Relaxed structures: P63mc MgTe(11-20) on F-43m SiC(110)

2 cells of MgTe(11-20) on 9 of SiC(110), with [0001] along [1-11]; the film is strained by +1.3% and +1.3% in the plane and −1.2% along its normal. The learned potential PET-MAD placed the film on the substrate, for up to three pairs of terminations. DFT then relaxed up to 6 Å on each side of the interface, with the rest of the substrate held and the rest of the film rigid, and the same atoms of each slab alone.

The interface (108 C, 32 Mg, 108 Si and 32 Te atoms), relaxed in r2SCAN+rVV10:
280
Lattice="-6.1523 4.3503 0 -9.2285 -13.051 0 0 0 48" pbc="T T F"
C -9.231 -11.922 6.663
C -12.307 -7.571 6.663
C -9.231 -7.572 6.663
C -6.155 -7.572 6.663
C -9.231 -3.221 6.663
C -6.155 -3.221 6.663
C -3.079 -3.221 6.663
C -6.155 1.129 6.663
C -3.079 1.129 6.663
Si -10.77 -11.099 6.9
Si -13.846 -6.748 6.9
Si -10.77 -6.748 6.9
Si -7.694 -6.748 6.9
Si -10.77 -2.398 6.9
Si -7.694 -2.398 6.9
Si -4.618 -2.398 6.9
Si -7.694 1.952 6.9
Si -4.618 1.952 6.9
Si -12.306 -8.698 8.132
Si -9.23 -8.698 8.132
Si -6.153 -8.698 8.132
Si -9.23 -4.348 8.132
Si -6.154 -4.348 8.132
Si -3.077 -4.348 8.132
Si -6.154 0.003 8.132
Si -3.077 0.003 8.132
Si -0.001 0.003 8.132
C -13.845 -9.76 8.169
C -10.768 -9.76 8.169
C -7.692 -9.76 8.169
C -10.768 -5.41 8.169
C -7.692 -5.41 8.169
C -4.616 -5.41 8.169
C -7.692 -1.059 8.169
C -4.616 -1.059 8.169
C -1.54 -1.059 8.169
C -9.23 -11.967 9.714
Si -10.768 -10.878 9.74
Si -7.692 -10.878 9.74
C -12.306 -7.616 9.714
C -9.23 -7.616 9.714
C -6.154 -7.616 9.714
Si -10.768 -6.528 9.74
Si -7.692 -6.528 9.74
Si -4.616 -6.528 9.74
C -9.23 -3.266 9.714
C -6.154 -3.266 9.714
C -3.078 -3.266 9.714
Si -7.692 -2.177 9.74
Si -4.616 -2.178 9.74
Si -1.539 -2.177 9.74
C -6.154 1.085 9.714
C -3.078 1.085 9.714
Si -4.616 2.173 9.74
C -13.844 -9.784 11.258
C -10.768 -9.784 11.258
C -7.692 -9.784 11.258
Si -12.306 -8.698 11.254
Si -9.229 -8.698 11.254
Si -6.153 -8.698 11.254
C -10.768 -5.434 11.258
C -7.692 -5.434 11.258
C -4.616 -5.434 11.258
Si -9.229 -4.348 11.254
Si -6.153 -4.348 11.254
Si -3.077 -4.348 11.254
C -7.692 -1.084 11.258
C -4.616 -1.084 11.258
C -1.54 -1.084 11.258
Si -6.153 0.003 11.254
Si -3.077 0.003 11.254
Si -0.001 0.003 11.254
C -9.229 -11.963 12.793
Si -10.767 -10.876 12.793
Si -7.69 -10.876 12.793
C -12.305 -7.613 12.793
C -9.229 -7.613 12.793
C -6.152 -7.613 12.793
Si -10.767 -6.526 12.793
Si -7.69 -6.526 12.793
Si -4.614 -6.526 12.793
C -9.229 -3.263 12.793
C -6.152 -3.263 12.793
C -3.076 -3.263 12.793
Si -7.69 -2.175 12.793
Si -4.614 -2.175 12.793
Si -1.538 -2.175 12.793
C -6.152 1.088 12.793
C -3.076 1.088 12.793
Si -4.614 2.175 12.793
C -10.767 -9.788 14.331
C -7.69 -9.788 14.331
Si -12.305 -8.701 14.331
Si -9.229 -8.701 14.331
Si -6.152 -8.701 14.331
C -10.767 -5.438 14.331
C -7.69 -5.438 14.331
C -4.614 -5.438 14.331
Si -9.229 -4.35 14.331
Si -6.152 -4.35 14.331
Si -3.076 -4.35 14.331
C -7.69 -1.088 14.331
C -4.614 -1.088 14.331
C -1.538 -1.088 14.331
Si -6.152 0 14.331
Si -3.076 0 14.331
Si 0 0 14.331
C -4.614 3.263 14.331
C -9.229 -11.963 15.869
Si -10.767 -10.876 15.869
Si -7.69 -10.876 15.869
C -12.305 -7.613 15.869
C -9.229 -7.613 15.869
C -6.152 -7.613 15.869
Si -10.767 -6.526 15.869
Si -7.69 -6.526 15.869
Si -4.614 -6.526 15.869
C -9.229 -3.263 15.869
C -6.152 -3.263 15.869
C -3.076 -3.263 15.869
Si -7.69 -2.175 15.869
Si -4.614 -2.175 15.869
Si -1.538 -2.175 15.869
C -6.152 1.088 15.869
C -3.076 1.088 15.869
Si -4.614 2.175 15.869
C -10.767 -9.788 17.407
C -7.69 -9.788 17.407
Si -12.305 -8.701 17.407
Si -9.229 -8.701 17.407
Si -6.152 -8.701 17.407
C -10.767 -5.438 17.407
C -7.69 -5.438 17.407
C -4.614 -5.438 17.407
Si -9.229 -4.35 17.407
Si -6.152 -4.35 17.407
Si -3.076 -4.35 17.407
C -7.69 -1.088 17.407
C -4.614 -1.088 17.407
C -1.538 -1.088 17.407
Si -6.152 0 17.407
Si -3.076 0 17.407
Si 0 0 17.407
C -4.614 3.263 17.407
C -9.239 -7.612 18.948
C -6.155 -7.6 18.931
Si -7.701 -6.525 18.936
Si -4.609 -6.52 18.939
C -9.231 -3.26 18.927
C -6.145 -3.258 18.93
Si -7.686 -2.179 18.931
Si -4.6 -2.175 18.944
C -9.232 -11.957 18.95
Si -10.773 -10.864 18.972
Si -7.694 -10.868 18.95
C -12.315 -7.616 18.966
Si -10.78 -6.527 18.951
C -3.066 -3.265 18.955
Si -1.536 -2.173 18.959
C -6.145 1.09 18.956
C -3.071 1.086 18.97
Si -4.606 2.179 18.96
Si -6.17 -8.687 20.449
Si -9.241 -4.357 20.44
Si -6.143 -4.375 20.435
C -10.779 -9.78 20.529
C -7.699 -9.778 20.477
Si -12.314 -8.694 20.53
Si -9.243 -8.687 20.497
C -10.793 -5.432 20.489
C -7.7 -5.435 20.454
C -4.6 -5.441 20.464
C -7.677 -1.113 20.458
C -4.592 -1.106 20.488
C -1.528 -1.1 20.517
Si -9.204 -0.016 20.493
Si -6.143 -0.033 20.469
Si -3.064 -0.001 20.526
Si 0 -0.001 20.471
C -4.616 3.252 20.511
C -9.236 -11.88 22.02
C -9.258 -7.533 22.019
C -6.166 -7.535 21.987
Si -7.715 -6.481 22.037
C -6.128 -3.287 21.975
C -9.242 -3.222 21.97
Si -4.577 -2.253 22.01
Si -7.665 -2.221 22.004
Si -10.785 -10.82 22.135
Si -7.683 -10.835 22.063
C -12.325 -7.609 22.11
Si -10.806 -6.506 22.067
Si -4.613 -6.486 22.052
C -3.033 -3.301 22.074
C -6.142 1.056 22.067
C -3.065 1.086 22.113
Si -4.612 2.145 22.081
Si -7.678 2.152 22.09
Si -6.145 4.194 23.24
Si -6.13 -4.569 23.301
Si -12.35 -4.465 23.273
Si -9.213 -4.478 23.275
Si -6.154 -0.348 23.291
C -7.716 -9.675 23.483
Si -9.208 -8.652 23.492
C -7.707 -5.358 23.511
C -7.665 -1.213 23.508
C -4.599 -1.209 23.52
Si -12.368 -8.8 23.637
C -4.611 -5.436 23.566
C -10.786 -5.31 23.561
C -1.48 -1.059 23.611
Si -9.173 -0.19 23.554
Si -3.086 -0.145 23.574
C -4.685 3.24 23.571
C -10.733 -9.714 23.673
Mg -6.189 2.312 25.166
Mg -9.631 -10.401 25.534
Mg -4.673 -1.944 25.574
Mg -10.913 -5.806 25.666
Te -13.112 -7.479 25.799
Te -8.89 -7.645 25.899
Te -8.607 0.711 25.911
Te -3.757 0.74 25.899
Mg -6.86 -6.282 27.315
Te -6.325 -3.441 27.348
Te -10.745 -3.591 27.43
Mg -8.599 -1.751 27.391
Te -6.164 2.951 27.943
Te -10.598 -10.333 28.171
Mg -12.921 -8.852 28.164
Mg -2.245 0.156 28.192
Te -8.275 -6.71 29.804
Mg -4.8 -3.159 29.792
Mg -10.608 -5.11 29.865
Te -8.627 -0.415 29.893
Te -12.868 -6.77 30.036
Mg -6.324 1.168 30.04
Mg -8.956 -9.428 30.143
Te -4.051 -0.483 30.139
Te -10.768 -10.116 32.214
Mg -13.062 -8.502 32.214
Mg -6.889 -6.298 32.214
Te -10.757 -3.574 32.215
Te -6.154 -3.59 32.214
Mg -8.448 -1.976 32.214
Mg -2.275 0.228 32.214
Te -6.142 2.951 32.215
Mg -9.196 -9.561 34.463
Te -8.461 -6.853 34.463
Te -13.064 -6.837 34.464
Mg -10.755 -5.239 34.462
Mg -4.582 -3.035 34.463
Te -8.449 -0.311 34.464
Te -3.847 -0.327 34.463
Mg -6.141 1.287 34.462
Te -10.768 -10.116 36.712
Mg -13.062 -8.502 36.711
Mg -6.889 -6.298 36.712
Te -10.757 -3.574 36.713
Te -6.154 -3.59 36.712
Mg -8.448 -1.976 36.711
Mg -2.275 0.228 36.712
Te -6.142 2.951 36.713
Mg -9.237 -9.566 39.031
Te -13.062 -6.843 38.963
Te -8.452 -6.849 38.966
Mg -10.763 -5.2 39.032
Mg -4.623 -3.04 39.031
Te -8.447 -0.317 38.963
Te -3.838 -0.324 38.966
Mg -6.148 1.326 39.032
Mg -13.037 -9.051 40.648
Mg -6.36 -6.134 40.647
Mg -8.423 -2.526 40.648
Mg -1.746 0.391 40.647
Te -10.623 -10.069 41.368
Te -10.749 -3.722 41.366
Te -6.009 -3.543 41.368
Te -6.135 2.804 41.366

The strained slab of P63mc MgTe(11-20) alone (32 Mg and 32 Te atoms), relaxed in r2SCAN+rVV10:
64
Lattice="-6.1523 4.3503 0 -9.2285 -13.051 0 0 0 30.24" pbc="T T F"
Te -13.025 -6.992 7.095
Te -8.287 -6.82 7.089
Te -8.411 -0.466 7.095
Te -3.672 -0.295 7.089
Mg -8.632 -9.407 7.827
Mg -10.698 -5.806 7.83
Mg -4.018 -2.882 7.827
Mg -6.084 0.719 7.83
Mg -13.039 -8.484 9.417
Mg -6.89 -6.311 9.416
Mg -8.424 -1.958 9.417
Mg -2.276 0.215 9.416
Te -10.723 -10.122 9.508
Te -10.723 -3.596 9.515
Te -6.109 -3.597 9.508
Te -6.109 2.93 9.515
Te -8.43 -6.861 11.728
Te -13.035 -6.848 11.728
Te -8.421 -0.322 11.728
Te -3.816 -0.335 11.728
Mg -9.18 -9.569 11.781
Mg -10.733 -5.24 11.783
Mg -4.566 -3.043 11.781
Mg -6.119 1.285 11.783
Te -10.77 -10.103 13.997
Mg -13.065 -8.489 13.997
Mg -6.891 -6.286 13.997
Te -10.759 -3.562 13.998
Te -6.156 -3.578 13.997
Mg -8.45 -1.964 13.997
Mg -2.277 0.24 13.997
Te -6.144 2.963 13.998
Mg -9.198 -9.549 16.246
Te -13.066 -6.825 16.247
Te -8.463 -6.841 16.246
Mg -10.757 -5.227 16.246
Mg -4.584 -3.023 16.246
Te -8.451 -0.299 16.247
Te -3.849 -0.315 16.246
Mg -6.143 1.299 16.246
Te -10.77 -10.103 18.495
Mg -13.065 -8.489 18.494
Mg -6.891 -6.286 18.495
Te -10.759 -3.562 18.496
Te -6.156 -3.578 18.495
Mg -8.45 -1.964 18.494
Mg -2.277 0.24 18.495
Te -6.144 2.963 18.496
Te -13.064 -6.83 20.746
Te -8.454 -6.837 20.749
Te -8.45 -0.305 20.746
Te -3.84 -0.312 20.749
Mg -9.24 -9.553 20.814
Mg -10.765 -5.188 20.815
Mg -4.625 -3.028 20.814
Mg -6.15 1.338 20.815
Mg -13.039 -9.039 22.431
Mg -6.362 -6.122 22.43
Mg -8.425 -2.513 22.431
Mg -1.748 0.404 22.43
Te -10.751 -3.71 23.149
Te -6.137 2.816 23.149
Te -10.625 -10.057 23.151
Te -6.011 -3.531 23.151
